Relaxed crystal structures

Mo3N4 (P4/mmm), relaxed in r2SCAN:
{"group": "P4/mmm", "cell": {"a": 2.93, "c": 8.987}, "sites": [["Mo", "1a", 0, 0, 0], ["Mo", "2h", 0.5, 0.5, 0.2999], ["N", "1c", 0.5, 0.5, 0], ["N", "1d", 0.5, 0.5, 0.5], ["N", "2g", 0, 0, 0.2443]]}

Mo3N4 (P21/c), relaxed in r2SCAN:
{"group": "P2_1/c", "cell": {"a": 2.873, "b": 10.585, "c": 5.752, "beta": 119.8}, "sites": [["Mo", "2a", 0, 0, 0], ["Mo", "4e", 0.3366, 0.2429, 0.3693], ["N", "4e", 0.3259, 0.6363, 0.79], ["N", "4e", 0.3403, 0.6237, 0.3125]]}

Mo3N4 (Pbcn), relaxed in r2SCAN:
{"group": "Pbcn", "cell": {"a": 10.564, "b": 5.748, "c": 4.924}, "sites": [["Mo", "4c", 0, 0.1229, 0.25], ["Mo", "8d", 0.2562, 0.1246, 0.5516], ["N", "8d", 0.1291, 0.1197, 0.8827], ["N", "8d", 0.1292, 0.634, 0.886]]}

Mo3N4 (P-31m), relaxed in r2SCAN:
{"group": "P-31m", "cell": {"a": 4.948, "c": 10.521}, "sites": [["Mo", "2c", "1/3", "2/3", 0], ["Mo", "1b", 0, 0, 0.5], ["Mo", "6k", 0.6663, 0, 0.262], ["N", "6k", 0.3395, 0, 0.1385], ["N", "6k", 0.3261, 0, 0.3816]]}

Mo3N4 (Pbcn), relaxed in r2SCAN:
{"group": "Pbcn", "cell": {"a": 10.71, "b": 5.742, "c": 4.945}, "sites": [["Mo", "4c", 0, 0.1329, 0.25], ["Mo", "8d", 0.2589, 0.1222, 0.2397], ["N", "8d", 0.1318, 0.1218, 0.9141], ["N", "8d", 0.1302, 0.6396, 0.9003]]}

Mo3N4 (C2/m), relaxed in r2SCAN:
{"group": "C2/m", "cell": {"a": 4.912, "b": 8.507, "c": 20.58, "beta": 94.56}, "sites": [["Mo", "4g", 0, 0.3333, 0], ["Mo", "4i", 0.0451, 0, 0.1353], ["Mo", "8j", 0.0451, 0.3333, 0.1352], ["Mo", "8j", 0.09, 0.3334, 0.2703], ["Mo", "4i", 0.1342, 0, 0.4029], ["Mo", "8j", 0.135, 0.3333, 0.4054], ["N", "4i", 0.6895, 0, 0.071], ["N", "8j", 0.6908, 0.3329, 0.071], ["N", "4i", 0.733, 0, 0.1995], ["N", "8j", 0.7333, 0.3332, 0.1995], ["N", "4i", 0.4466, 0, 0.3408], ["N", "8j", 0.4468, 0.3335, 0.3408], ["N", "4i", 0.4895, 0, 0.4667], ["N", "8j", 0.4886, 0.3334, 0.4667]]}

Mo3N4 (Cmc21), relaxed in r2SCAN:
{"group": "Cmc2_1", "cell": {"a": 10.713, "b": 5.711, "c": 4.935}, "sites": [["Mo", "4a", 0, 0.1299, 0.25], ["Mo", "8b", 0.2592, 0.1237, 0.237], ["N", "8b", 0.127, 0.1156, 0.9093], ["N", "8b", 0.1324, 0.6409, 0.8959]]}

Mo3N4 (Pbcm), relaxed in r2SCAN:
{"group": "Pbcm", "cell": {"a": 5.688, "b": 4.919, "c": 10.873}, "sites": [["Mo", "4c", 0.1334, 0.25, 0], ["Mo", "4d", 0.1229, 0.2378, 0.25], ["Mo", "4d", 0.6205, 0.2304, 0.25], ["N", "8e", 0.1264, 0.905, 0.1293], ["N", "8e", 0.6346, 0.8966, 0.1324]]}

Mo3N4 (P321), relaxed in r2SCAN:
{"group": "P321", "cell": {"a": 4.934, "c": 10.604}, "sites": [["Mo", "2d", "1/3", "2/3", 0.9894], ["Mo", "2c", 0, 0, 0.2272], ["Mo", "2d", "1/3", "2/3", 0.2445], ["Mo", "1b", 0, 0, 0.5], ["Mo", "2d", "1/3", "2/3", 0.5063], ["N", "6g", 0.3462, -0.0056, 0.124], ["N", "6g", 0.6661, -0.0031, 0.3777]]}

Mo3N4 (P21/c), relaxed in r2SCAN:
{"group": "P2_1/c", "cell": {"a": 5.657, "b": 10.731, "c": 5.736, "beta": 119.55}, "sites": [["Mo", "4e", 0.2217, -0.0008, 0.0001], ["Mo", "4e", 0.2411, 0.2581, 0.9794], ["Mo", "4e", 0.7377, 0.2591, 0.9746], ["N", "4e", 0.3981, 0.1299, 0.3009], ["N", "4e", 0.9037, 0.13, 0.2992], ["N", "4e", 0.4141, 0.371, 0.326], ["N", "4e", 0.9081, 0.3693, 0.3148]]}

Mo3N4 (P-3m1), relaxed in r2SCAN:
{"group": "P-3m1", "cell": {"a": 2.869, "c": 10.453}, "sites": [["Mo", "1a", 0, 0, 0], ["Mo", "2c", 0, 0, 0.2745], ["N", "2d", "1/3", "2/3", 0.1375], ["N", "2d", "1/3", "2/3", 0.382]]}

Mo3N4 (Pbcn), relaxed in r2SCAN:
{"group": "Pbcn", "cell": {"a": 10.704, "b": 5.74, "c": 9.893}, "sites": [["Mo", "4a", 0, 0, 0], ["Mo", "4c", 0, 0.2573, 0.25], ["Mo", "8d", 0.259, 0.0067, 0.9952], ["Mo", "8d", 0.2592, 0.2456, 0.245], ["N", "8d", 0.1312, -0.0005, 0.8324], ["N", "8d", 0.1303, 0.5168, 0.8252], ["N", "8d", 0.1316, 0.2481, 0.0817], ["N", "8d", 0.1295, 0.7651, 0.0757]]}

Mo3N4 (Pbcn), relaxed in r2SCAN+rVV10:
{"group": "Pbcn", "cell": {"a": 10.689, "b": 5.729, "c": 4.933}, "sites": [["Mo", "4c", 0, 0.1323, 0.25], ["Mo", "8d", 0.2411, 0.3778, 0.7398], ["N", "8d", 0.1297, 0.3608, 0.4008], ["N", "8d", 0.1315, 0.1222, 0.9139]]}

Mo3N4 (C2/m), relaxed in r2SCAN+rVV10:
{"group": "C2/m", "cell": {"a": 4.901, "b": 8.488, "c": 20.552, "beta": 94.56}, "sites": [["Mo", "4g", 0, 0.3333, 0], ["Mo", "4i", 0.0451, 0, 0.1353], ["Mo", "8j", 0.0451, 0.3333, 0.1352], ["Mo", "8j", 0.09, 0.3334, 0.2703], ["Mo", "4i", 0.1342, 0, 0.4029], ["Mo", "8j", 0.135, 0.3333, 0.4053], ["N", "4i", 0.6899, 0, 0.0709], ["N", "8j", 0.6905, 0.3331, 0.0709], ["N", "4i", 0.7335, 0, 0.1996], ["N", "8j", 0.7331, 0.3335, 0.1996], ["N", "4i", 0.4461, 0, 0.3405], ["N", "8j", 0.447, 0.3337, 0.3405], ["N", "4i", 0.4894, 0, 0.4667], ["N", "8j", 0.4886, 0.3334, 0.4667]]}

Mo3N4 (Cmcm), relaxed in r2SCAN:
{"group": "Cmcm", "cell": {"a": 8.508, "b": 4.921, "c": 21.455}, "sites": [["Mo", "8e", 0.3325, 0, 0], ["Mo", "8f", 0, 0.005, 0.1266], ["Mo", "16h", 0.3313, 0.0008, 0.1295], ["Mo", "4c", 0, 0.6707, 0.25], ["N", "8f", 0, 0.337, 0.0673], ["N", "16h", 0.3345, 0.3335, 0.0667], ["N", "8f", 0, 0.3579, 0.1878], ["N", "16h", 0.3432, 0.3281, 0.187]]}
